Relaxed structures from a DFT study of these cases, among others:
- tricarbonyl(trimethylenemethane)ruthenium adsorbed on a full inhibitor layer of ethanol (bound by EtOH → C2H5O* + ½ H2; 5.7 per nm²) on bare Ru(0001)
- the reaction Ru(tmm)(CO)3 → C7H5O3Ru* + H* (by C-H scission; Ru(tmm)(CO)3 = tricarbonyl(trimethylenemethane)ruthenium) at a full inhibitor layer of ethanol (bound by EtOH → C2H5O* + ½ H2; 5.7 per nm²) on bare Ru(0001)
- the reaction Ru(tmm)(CO)3 → Ru(tmm)(CO)2* + CO* (Ru(tmm)(CO)3 = tricarbonyl(trimethylenemethane)ruthenium) at a full inhibitor layer of ethanol (bound by EtOH → C2H5O* + ½ H2; 5.7 per nm²) on bare Ru(0001)
- the reaction [C2H5O]* + Ru(tmm)(CO)3 → [C2H5O]Ru(tmm)(CO)2* + CO (Ru(tmm)(CO)3 = tricarbonyl(trimethylenemethane)ruthenium) at a full inhibitor layer of ethanol (bound by EtOH → C2H5O* + ½ H2; 5.7 per nm²) on bare Ru(0001)
- tricarbonyl(trimethylenemethane)ruthenium adsorbed on a full inhibitor layer of ethanol (bound by EtOH → C2H5O* + ½ H2; 5.7 per nm²), less one molecule per cell, on bare Ru(0001)
- the reaction [C2H5O]* + Ru(tmm)(CO)3 → [C2H5O]Ru(tmm)(CO)2* + CO (Ru(tmm)(CO)3 = tricarbonyl(trimethylenemethane)ruthenium) at a full inhibitor layer of ethanol (bound by EtOH → C2H5O* + ½ H2; 5.7 per nm²), less one molecule per cell, on bare Ru(0001)
- the reaction Ru(tmm)(CO)3 → Ru(tmm)(CO)2* + CO* (Ru(tmm)(CO)3 = tricarbonyl(trimethylenemethane)ruthenium) at a full inhibitor layer of ethanol (bound by EtOH → C2H5O* + ½ H2; 5.7 per nm²), less one molecule per cell, on bare Ru(0001)
- the reaction Ru(tmm)(CO)3 → Ru(tmm)(CO)3* (between the inhibitors; Ru(tmm)(CO)3 = tricarbonyl(trimethylenemethane)ruthenium) at a full inhibitor layer of ethanol (bound by EtOH → C2H5O* + ½ H2; 5.7 per nm²), less one molecule per cell, on bare Ru(0001)

They can include metastable forms and reference structures, such as a clean host or a free molecule. Learned potentials proposed many of the starting structures, and made any amorphous part.

A slab (C25H51O12Ru101), relaxed in r2SCAN+rVV10 with the first 50 atoms held:
189
Lattice="13.485 0 0 -6.7425 11.6784 0 0 0 30" pbc="T T F"
Ru 0 1.557 6
Ru 2.697 1.557 6
Ru 5.394 1.557 6
Ru 8.091 1.557 6
Ru 10.788 1.557 6
Ru -1.349 3.893 6
Ru 1.348 3.893 6
Ru 4.045 3.893 6
Ru 6.742 3.893 6
Ru 9.439 3.893 6
Ru -2.697 6.229 6
Ru 0 6.229 6
Ru 2.697 6.229 6
Ru 5.394 6.229 6
Ru 8.091 6.229 6
Ru -4.046 8.564 6
Ru -1.349 8.564 6
Ru 1.348 8.564 6
Ru 4.045 8.564 6
Ru 6.742 8.564 6
Ru -5.394 10.9 6
Ru -2.697 10.9 6
Ru 0 10.9 6
Ru 2.697 10.9 6
Ru 5.394 10.9 6
Ru 1.348 0.779 8.126
Ru 4.045 0.779 8.126
Ru 6.742 0.779 8.126
Ru 9.439 0.779 8.126
Ru 12.136 0.779 8.126
Ru 0 3.114 8.126
Ru 2.697 3.114 8.126
Ru 5.394 3.114 8.126
Ru 8.091 3.114 8.126
Ru 10.788 3.114 8.126
Ru -1.349 5.45 8.126
Ru 1.348 5.45 8.126
Ru 4.045 5.45 8.126
Ru 6.742 5.45 8.126
Ru 9.439 5.45 8.126
Ru -2.697 7.786 8.126
Ru 0 7.786 8.126
Ru 2.697 7.786 8.126
Ru 5.394 7.786 8.126
Ru 8.091 7.786 8.126
Ru -4.046 10.121 8.126
Ru -1.349 10.121 8.126
Ru 1.348 10.121 8.126
Ru 4.045 10.121 8.126
Ru 6.742 10.121 8.126
Ru 5.407 1.561 10.24
Ru 10.795 1.567 10.247
Ru 1.364 3.903 10.238
Ru 6.743 3.888 10.214
Ru -2.694 6.236 10.235
Ru 8.098 6.223 10.214
Ru -1.339 8.549 10.248
Ru -4.038 8.566 10.231
Ru 1.331 8.565 10.236
Ru 4.053 8.565 10.215
Ru -2.714 10.897 10.231
Ru 0.015 10.906 10.247
Ru 0.002 1.546 10.269
Ru 2.691 1.558 10.28
Ru 8.1 1.574 10.278
Ru -1.365 3.886 10.269
Ru 4.038 3.892 10.256
Ru 9.442 3.885 10.266
Ru 0.006 6.237 10.274
Ru 2.706 6.225 10.264
Ru 5.385 6.213 10.258
Ru 6.745 8.585 10.253
Ru -5.396 10.912 10.27
Ru 2.683 10.919 10.25
Ru 5.413 10.903 10.262
Ru 8.088 7.728 12.24
Ru 2.677 7.836 12.246
Ru -1.333 10.171 12.246
Ru 4.072 0.728 12.272
Ru 9.483 0.778 12.345
Ru 12.107 0.824 12.299
Ru 0.059 3.161 12.279
Ru 2.67 3.155 12.309
Ru 1.359 5.421 12.289
Ru 6.794 5.425 12.263
Ru 9.466 5.423 12.296
Ru -1.377 5.481 12.282
Ru -2.733 7.848 12.309
Ru 5.413 7.766 12.279
Ru -4.038 10.043 12.309
Ru 1.405 10.086 12.297
Ru 4.004 10.112 12.265
Ru 6.719 10.102 12.342
Ru 6.7 0.737 12.412
Ru 1.365 0.764 12.374
Ru 5.34 3.09 12.363
Ru 8.023 3.165 12.41
Ru 4.15 5.516 12.446
Ru -0.001 7.78 12.353
Ru 10.82 3.152 12.459
C 8.079 1.57 13.694
O 1.215 4.066 13.904
O 10.592 4.724 13.947
O 2.713 9.371 13.865
O -1.339 11.516 13.895
O 11.252 1.708 13.98
O -3.33 8.91 14.041
H 4.8 7.816 14.156
O 1.351 0.899 14.33
C 4.654 2.934 14.269
C 4.389 6.768 14.268
O 0.254 7.809 14.304
O 6.564 9.61 14.262
Ru 5.989 4.398 14.541
H 3.341 6.896 14.551
H -4.09 7.146 14.809
H 8.259 8.523 14.759
H 3.114 0.019 14.932
O 8.315 1.455 14.868
O 3.843 2.333 14.891
H 6.996 7.12 14.905
H 4.848 10.525 14.939
H -0.45 1.718 15.013
H -1.193 6.534 15.031
C -4.19 8.227 14.966
C 12.024 2.121 15.127
H -1.384 3.209 15.087
H 8.911 4.964 15.105
H -1.57 8.237 15.122
H -0.305 10.27 15.138
H -5.074 10.696 15.069
C 2.051 0.035 15.197
C 9.888 4.484 15.193
C 0.952 4.679 15.172
H -0.094 4.999 15.169
H 1.559 5.591 15.225
C -0.756 7.521 15.237
C 5.9 10.395 15.225
C -1.18 10.925 15.201
H 6.336 11.398 15.244
H 9.707 3.412 15.264
C 2.7 9.22 15.293
H -2.055 10.287 15.346
C 5.145 6.155 15.377
C 6.537 6.36 15.519
H 1.954 8.455 15.512
H 3.682 8.848 15.592
H 3.062 11.305 15.684
H 1.384 10.846 15.822
C 6.956 3.647 15.926
H 3.565 4.797 15.919
C 2.398 10.506 16.008
C 4.594 5.066 16.102
H 6.537 0.916 16.163
C 5.693 0.248 16.32
H 2.247 3.4 16.318
C 1.23 3.78 16.349
H 4.786 0.838 16.437
C 11.402 1.677 16.433
H 0.563 2.924 16.367
C -2.881 5.007 16.415
H -2.817 6.093 16.407
C -3.881 8.563 16.413
H 10.353 1.966 16.511
H -1.874 4.601 16.524
H 7.011 6.156 16.472
C 1.899 0.48 16.642
H 11.463 0.598 16.556
H 5.624 8.724 16.576
H -3.989 9.628 16.601
C 6.016 9.743 16.591
C -0.208 7.576 16.654
H -2.873 8.269 16.702
H 2.4 1.429 16.81
H 0.656 6.92 16.774
H 0.845 0.586 16.912
O 7.506 3.296 16.878
H 0.099 8.593 16.911
H 7.06 9.697 16.906
H 4.973 4.834 17.09
H -4.587 8.032 17.058
H 2.525 10.361 17.085
H -0.877 11.374 17.25
H 11.949 2.137 17.261
H 1.093 4.351 17.272
H 10.027 4.708 17.295
H 5.462 10.314 17.342
H -4.4 11.425 17.319
H -0.968 7.261 17.374

A slab (C18H45O9Ru100), relaxed in r2SCAN+rVV10 with the first 50 atoms held:
172
Lattice="13.485 0 0 -6.7425 11.6784 0 0 0 25" pbc="T T F"
Ru 0 1.557 6
Ru 2.697 1.557 6
Ru 5.394 1.557 6
Ru 8.091 1.557 6
Ru 10.788 1.557 6
Ru -1.349 3.893 6
Ru 1.348 3.893 6
Ru 4.045 3.893 6
Ru 6.742 3.893 6
Ru 9.439 3.893 6
Ru -2.697 6.229 6
Ru 0 6.229 6
Ru 2.697 6.229 6
Ru 5.394 6.229 6
Ru 8.091 6.229 6
Ru -4.046 8.564 6
Ru -1.349 8.564 6
Ru 1.348 8.564 6
Ru 4.045 8.564 6
Ru 6.742 8.564 6
Ru -5.394 10.9 6
Ru -2.697 10.9 6
Ru 0 10.9 6
Ru 2.697 10.9 6
Ru 5.394 10.9 6
Ru 1.348 0.779 8.126
Ru 4.045 0.779 8.126
Ru 6.742 0.779 8.126
Ru 9.439 0.779 8.126
Ru 12.136 0.779 8.126
Ru 0 3.114 8.126
Ru 2.697 3.114 8.126
Ru 5.394 3.114 8.126
Ru 8.091 3.114 8.126
Ru 10.788 3.114 8.126
Ru -1.349 5.45 8.126
Ru 1.348 5.45 8.126
Ru 4.045 5.45 8.126
Ru 6.742 5.45 8.126
Ru 9.439 5.45 8.126
Ru -2.697 7.786 8.126
Ru 0 7.786 8.126
Ru 2.697 7.786 8.126
Ru 5.394 7.786 8.126
Ru 8.091 7.786 8.126
Ru -4.046 10.121 8.126
Ru -1.349 10.121 8.126
Ru 1.348 10.121 8.126
Ru 4.045 10.121 8.126
Ru 6.742 10.121 8.126
Ru 5.401 1.565 10.239
Ru 10.8 1.566 10.247
Ru 1.359 3.901 10.219
Ru 6.738 3.89 10.248
Ru 9.449 3.906 10.238
Ru 5.39 6.228 10.249
Ru 4.052 8.548 10.246
Ru -4.044 8.559 10.248
Ru 1.339 8.563 10.237
Ru 6.733 8.575 10.232
Ru -2.709 10.906 10.235
Ru 0.003 10.904 10.243
Ru 2.692 10.919 10.246
Ru -0.002 1.556 10.267
Ru 2.694 1.557 10.287
Ru 8.104 1.564 10.262
Ru -1.367 3.882 10.288
Ru 4.058 3.883 10.257
Ru -2.702 6.23 10.258
Ru 0.013 6.24 10.267
Ru 2.699 6.232 10.257
Ru 8.098 6.229 10.255
Ru -1.337 8.552 10.262
Ru -5.392 10.916 10.271
Ru 5.41 10.911 10.275
Ru 4.096 0.792 12.304
Ru 6.726 0.764 12.318
Ru 9.411 0.788 12.29
Ru 12.097 0.84 12.322
Ru 0.07 3.144 12.277
Ru 2.71 3.142 12.307
Ru 8.038 3.114 12.286
Ru 5.403 3.154 12.302
Ru 1.385 5.428 12.292
Ru 6.729 5.418 12.282
Ru 9.449 5.393 12.325
Ru -1.337 5.474 12.283
Ru 4.108 5.467 12.288
Ru -2.733 7.846 12.32
Ru 2.701 7.817 12.301
Ru 5.423 7.781 12.329
Ru 8.056 7.77 12.271
Ru -4.014 10.058 12.306
Ru 1.408 10.111 12.292
Ru 4.005 10.118 12.274
Ru 6.734 10.086 12.303
Ru -1.324 10.16 12.265
Ru 1.347 0.745 12.369
Ru -0.012 7.758 12.36
Ru 10.784 3.119 12.518
O 1.476 3.946 13.856
O 6.499 8.73 13.913
O 2.642 9.332 13.854
O -1.292 11.667 13.855
O 11.331 1.768 14.05
O -3.198 9.051 14.029
O 10.074 4.408 14.082
O 1.213 0.729 14.344
O -0.033 7.641 14.343
H 8.32 3.291 14.384
H -0.707 5.674 14.473
H -0.308 2.261 14.847
H -1.893 6.926 14.89
H -3.952 11.212 14.921
H 3.097 1.265 14.99
C 9.118 3.839 14.956
H 3.742 4.833 15.021
C -0.823 6.683 14.969
H -4.049 7.435 14.998
C 12.122 2.277 15.138
C -3.962 8.521 15.121
H -4.973 8.931 15.079
H 5.061 9.623 15.073
C 2.32 0.497 15.168
H 7.92 5.599 15.153
H 2.468 6.06 15.174
C 5.994 9.064 15.205
H 1.785 11.466 15.181
H -1.669 3.314 15.32
C 1.761 4.026 15.254
C 2.394 9.408 15.26
C -1.091 11.628 15.264
H 6.999 1.624 15.352
H 1.399 8.989 15.435
H 5.294 2.056 15.524
C 2.804 5.083 15.534
H 5.096 7.136 15.505
H -0.321 10.875 15.468
H 3.506 11.234 15.468
H 2.105 3.04 15.573
H 9.609 3.071 15.565
H 6.714 9.741 15.683
C 2.515 10.843 15.707
H -2.02 11.281 15.723
C 6.048 1.309 15.79
H 0.822 4.244 15.773
C 8.448 4.893 15.801
H 3.13 8.769 15.763
C 5.78 7.814 16.025
H 12.267 0.408 16.185
H 6.724 7.29 16.184
C 11.93 1.429 16.373
H 9.189 5.439 16.392
C -0.435 6.546 16.433
H -2.246 8.607 16.416
C -3.307 8.848 16.447
H 7.725 4.433 16.478
H 0.616 6.276 16.534
C 1.905 0.511 16.631
H 3.004 5.147 16.608
H 10.884 1.408 16.686
H -3.412 9.904 16.694
H 2.348 10.936 16.784
H -5.533 11.375 16.846
H 6.151 1.281 16.878
H 1.411 1.45 16.886
H -1.05 5.789 16.927
H -0.583 7.498 16.946
H 5.354 8.065 17
H -0.959 1.837 17.193
H -3.776 8.267 17.246
H 2.779 0.399 17.279

A slab (C18H45O9Ru100), relaxed in r2SCAN+rVV10 with the first 50 atoms held:
172
Lattice="13.485 0 0 -6.7425 11.6784 0 0 0 25" pbc="T T F"
Ru 0 1.557 6
Ru 2.697 1.557 6
Ru 5.394 1.557 6
Ru 8.091 1.557 6
Ru 10.788 1.557 6
Ru -1.349 3.893 6
Ru 1.348 3.893 6
Ru 4.045 3.893 6
Ru 6.742 3.893 6
Ru 9.439 3.893 6
Ru -2.697 6.229 6
Ru 0 6.229 6
Ru 2.697 6.229 6
Ru 5.394 6.229 6
Ru 8.091 6.229 6
Ru -4.046 8.564 6
Ru -1.349 8.564 6
Ru 1.348 8.564 6
Ru 4.045 8.564 6
Ru 6.742 8.564 6
Ru -5.394 10.9 6
Ru -2.697 10.9 6
Ru 0 10.9 6
Ru 2.697 10.9 6
Ru 5.394 10.9 6
Ru 1.348 0.779 8.126
Ru 4.045 0.779 8.126
Ru 6.742 0.779 8.126
Ru 9.439 0.779 8.126
Ru 12.136 0.779 8.126
Ru 0 3.114 8.126
Ru 2.697 3.114 8.126
Ru 5.394 3.114 8.126
Ru 8.091 3.114 8.126
Ru 10.788 3.114 8.126
Ru -1.349 5.45 8.126
Ru 1.348 5.45 8.126
Ru 4.045 5.45 8.126
Ru 6.742 5.45 8.126
Ru 9.439 5.45 8.126
Ru -2.697 7.786 8.126
Ru 0 7.786 8.126
Ru 2.697 7.786 8.126
Ru 5.394 7.786 8.126
Ru 8.091 7.786 8.126
Ru -4.046 10.121 8.126
Ru -1.349 10.121 8.126
Ru 1.348 10.121 8.126
Ru 4.045 10.121 8.126
Ru 6.742 10.121 8.126
Ru 0.019 1.56 10.244
Ru 2.683 1.551 10.236
Ru 8.097 1.565 10.249
Ru -1.338 3.906 10.247
Ru 1.348 3.903 10.247
Ru 4.048 3.909 10.238
Ru 6.744 3.878 10.248
Ru 8.1 6.245 10.241
Ru 6.746 8.558 10.226
Ru -2.696 10.909 10.245
Ru -0.003 10.892 10.246
Ru 2.715 10.894 10.246
Ru 5.403 1.552 10.251
Ru 10.784 1.556 10.255
Ru 9.447 3.878 10.258
Ru -2.69 6.232 10.265
Ru 0.004 6.223 10.254
Ru 2.696 6.229 10.26
Ru 5.385 6.227 10.258
Ru -4.031 8.555 10.257
Ru -1.355 8.56 10.256
Ru 1.356 8.566 10.27
Ru 4.048 8.569 10.275
Ru -5.395 10.906 10.273
Ru 5.387 10.898 10.283
Ru 6.781 0.74 12.302
Ru 4.056 0.823 12.298
Ru 9.4 0.78 12.302
Ru 12.148 0.82 12.298
Ru -0.036 3.127 12.286
Ru 2.74 3.126 12.287
Ru 5.343 3.105 12.296
Ru 10.838 3.104 12.318
Ru 8.094 3.172 12.318
Ru 6.759 5.379 12.293
Ru 9.426 5.448 12.268
Ru -1.343 5.512 12.32
Ru 1.374 5.45 12.299
Ru 4.021 5.483 12.297
Ru 0.074 7.782 12.292
Ru 2.692 7.756 12.309
Ru 5.448 7.754 12.317
Ru 8.035 7.786 12.303
Ru -4.003 10.103 12.278
Ru -1.379 10.124 12.307
Ru 1.332 10.145 12.303
Ru 6.746 10.098 12.286
Ru 1.355 0.747 12.354
Ru 4.045 10.106 12.376
Ru -2.665 7.754 12.479
O 8.079 0.003 13.845
O 3.997 2.406 13.858
O -1.248 2.479 13.915
O -2.731 9.424 13.851
O 7.824 4.482 13.975
O 6.765 8.13 13.965
O -1.841 6.563 14.076
O 1.494 0.719 14.327
O 4.06 10.094 14.357
H 2.676 8.599 14.748
H -5.915 10.513 14.848
H -2.822 4.918 14.866
H 4.368 8.137 14.915
H 13.1 0.106 14.968
H 7.636 6.615 15.042
H 7.055 2.906 15.053
C -0.678 2.954 15.148
H -0.583 4.042 15.066
C -2.629 5.971 15.113
H -3.608 6.468 15.147
C 3.672 8.97 15.09
C -6.056 11.571 15.127
H 9.304 1.853 15.227
H 0.331 2.534 15.209
C 3.71 2.611 15.245
C 7.213 3.983 15.173
C 6.856 7.369 15.174
C 8.093 0.096 15.271
H 6.225 4.446 15.28
H 5.909 6.836 15.322
C -2.745 9.462 15.275
H 10.202 0.341 15.435
H 2.638 2.448 15.376
H -0.894 10.501 15.389
H 3.948 3.655 15.481
H -0.731 8.742 15.484
H 7.162 0.577 15.586
H -3.234 8.551 15.634
H -3.363 10.317 15.567
C 9.296 0.877 15.719
H 1.356 10.757 15.667
H 4.29 0.625 15.765
C -1.338 9.593 15.798
H 5.56 1.83 16.04
C 4.488 1.644 16.101
H 10.99 2.999 16.311
H 9.063 3.828 16.266
H 8.128 8.739 16.255
C 11.993 2.575 16.36
C 8.067 4.249 16.395
H -0.906 5.702 16.379
C -1.925 6.087 16.45
C 7.151 8.263 16.354
H 6.397 9.045 16.429
H 11.908 1.493 16.461
C 1.037 0.091 16.593
H 8.169 5.316 16.596
C 3.613 9.276 16.582
H 9.284 1.027 16.803
H -1.87 7.123 16.784
H 2.769 9.917 16.836
H -4.668 11.491 16.789
H 0.913 1.137 16.88
H -1.329 9.657 16.89
H 4.524 9.789 16.894
H 4.179 1.732 17.146
H -2.461 5.509 17.206
H 3.523 8.348 17.153
H -6.351 11.163 17.232
H -1.001 2.967 17.255
H 7.61 3.778 17.27
H 7.139 7.681 17.28

A slab (C25H51O12Ru101), relaxed in r2SCAN+rVV10 with the first 50 atoms held:
189
Lattice="13.485 0 0 -6.7425 11.6784 0 0 0 30" pbc="T T F"
Ru 0 1.557 6
Ru 2.697 1.557 6
Ru 5.394 1.557 6
Ru 8.091 1.557 6
Ru 10.788 1.557 6
Ru -1.349 3.893 6
Ru 1.348 3.893 6
Ru 4.045 3.893 6
Ru 6.742 3.893 6
Ru 9.439 3.893 6
Ru -2.697 6.229 6
Ru 0 6.229 6
Ru 2.697 6.229 6
Ru 5.394 6.229 6
Ru 8.091 6.229 6
Ru -4.046 8.564 6
Ru -1.349 8.564 6
Ru 1.348 8.564 6
Ru 4.045 8.564 6
Ru 6.742 8.564 6
Ru -5.394 10.9 6
Ru -2.697 10.9 6
Ru 0 10.9 6
Ru 2.697 10.9 6
Ru 5.394 10.9 6
Ru 1.348 0.779 8.126
Ru 4.045 0.779 8.126
Ru 6.742 0.779 8.126
Ru 9.439 0.779 8.126
Ru 12.136 0.779 8.126
Ru 0 3.114 8.126
Ru 2.697 3.114 8.126
Ru 5.394 3.114 8.126
Ru 8.091 3.114 8.126
Ru 10.788 3.114 8.126
Ru -1.349 5.45 8.126
Ru 1.348 5.45 8.126
Ru 4.045 5.45 8.126
Ru 6.742 5.45 8.126
Ru 9.439 5.45 8.126
Ru -2.697 7.786 8.126
Ru 0 7.786 8.126
Ru 2.697 7.786 8.126
Ru 5.394 7.786 8.126
Ru 8.091 7.786 8.126
Ru -4.046 10.121 8.126
Ru -1.349 10.121 8.126
Ru 1.348 10.121 8.126
Ru 4.045 10.121 8.126
Ru 6.742 10.121 8.126
Ru 2.692 1.54 10.25
Ru 0.016 1.557 10.248
Ru 5.398 1.557 10.234
Ru 8.102 1.572 10.246
Ru -1.341 3.907 10.243
Ru 4.063 3.899 10.24
Ru 6.738 3.884 10.241
Ru 2.7 6.225 10.248
Ru 8.101 6.243 10.241
Ru 1.35 8.58 10.239
Ru 6.753 8.565 10.223
Ru -2.697 10.911 10.235
Ru -0.002 10.894 10.243
Ru 2.714 10.893 10.249
Ru 10.782 1.555 10.258
Ru 1.35 3.903 10.256
Ru 9.445 3.88 10.251
Ru -2.693 6.232 10.267
Ru 0 6.224 10.258
Ru 5.384 6.221 10.263
Ru -4.027 8.558 10.256
Ru -1.357 8.564 10.263
Ru 4.036 8.563 10.27
Ru -5.396 10.91 10.269
Ru 5.391 10.902 10.289
Ru 2.67 3.122 12.25
Ru 6.8 0.749 12.266
Ru 1.376 0.763 12.348
Ru 4.088 0.837 12.314
Ru 9.411 0.785 12.314
Ru 12.143 0.812 12.297
Ru 5.364 3.05 12.335
Ru -0.05 3.113 12.284
Ru 10.826 3.099 12.314
Ru 8.11 3.166 12.326
Ru 1.336 5.433 12.338
Ru 6.801 5.393 12.308
Ru 9.418 5.448 12.264
Ru -1.374 5.514 12.312
Ru 0.038 7.824 12.271
Ru 2.69 7.758 12.338
Ru 5.478 7.808 12.273
Ru 8.057 7.79 12.3
Ru -3.988 10.114 12.273
Ru -1.369 10.122 12.302
Ru 6.762 10.088 12.297
Ru 1.336 10.157 12.304
Ru 4.045 5.512 12.407
Ru 4.064 10.115 12.36
Ru -2.663 7.767 12.473
H 5.311 4.65 13.296
O 8.027 0.027 13.87
O -1.3 2.474 13.901
O 6.795 8.356 13.92
O -2.737 9.463 13.852
O 4.78 1.928 14.026
O 7.844 4.54 13.975
C 3.52 6.696 14.002
O -1.879 6.555 14.084
O 1.546 0.849 14.32
O 4.283 9.828 14.304
C 2.114 6.587 14.401
H 2.125 4.359 14.595
H 4.121 7.414 14.561
C 1.529 5.262 14.654
H 10.525 4.946 14.828
H 0.468 5.181 14.841
H 2.941 2.315 14.907
H 9.721 6.504 14.938
H 10.701 0.064 14.992
H 13.142 0.435 15.045
C -2.791 6.009 15.05
H -5.985 10.75 15.001
H 6.503 0.61 15.11
C 4.009 2.48 15.101
H 4.21 3.556 15.148
H -1.001 4.082 15.118
H 6.31 6.784 15.143
H 0.283 7.53 15.08
C 1.368 7.621 15.126
H 1.755 8.637 15.104
C 0.708 0.153 15.205
C 7.533 0.253 15.203
C -0.937 2.993 15.185
H 6.828 3.186 15.159
C 7.134 4.235 15.193
H 6.215 4.826 15.221
C 6.456 7.867 15.221
H 8.672 2.052 15.261
C -3.011 9.57 15.25
C 3.829 10.693 15.3
H 0.111 2.726 15.361
H -3.667 10.437 15.385
H 5.5 8.327 15.472
H -3.56 8.676 15.54
H 2.753 10.542 15.451
H 0.778 10.966 15.72
H -1.26 10.66 15.782
H -1.056 8.905 15.85
C 8.368 1.261 15.951
C -1.745 9.726 16.046
H 10.619 2.762 16.088
H 8.406 7.664 16.133
H 4.251 0.729 16.315
C 11.657 2.506 16.297
C 7.461 8.18 16.3
H 9.264 0.825 16.383
H 11.73 1.427 16.431
C 4.384 1.807 16.402
H 8.915 3.99 16.392
C 7.97 4.533 16.412
C -2.247 6.182 16.449
H 7.656 9.249 16.38
H 8.185 5.598 16.484
H -1.226 5.804 16.505
H 5.622 10.57 16.495
C 1.123 0.443 16.64
Ru 2.323 6.28 16.555
C 4.55 10.423 16.607
H 5.421 2.017 16.673
H 2.132 0.077 16.836
H 1.119 1.519 16.832
H 7.785 1.708 16.759
H -2.232 7.228 16.751
H 4.385 9.396 16.928
C 3.833 5.231 17.135
H -1.971 9.744 17.116
H 3.744 2.165 17.211
H -1.533 2.99 17.231
H -2.852 5.624 17.167
H 7.421 4.239 17.309
H 7.056 7.836 17.257
H 4.184 11.078 17.402
H -6.297 11.651 17.355
O 4.759 4.737 17.605
C 1.019 5.528 17.678
C 2.697 7.632 17.813
O 0.329 4.991 18.428
O 2.802 8.435 18.628
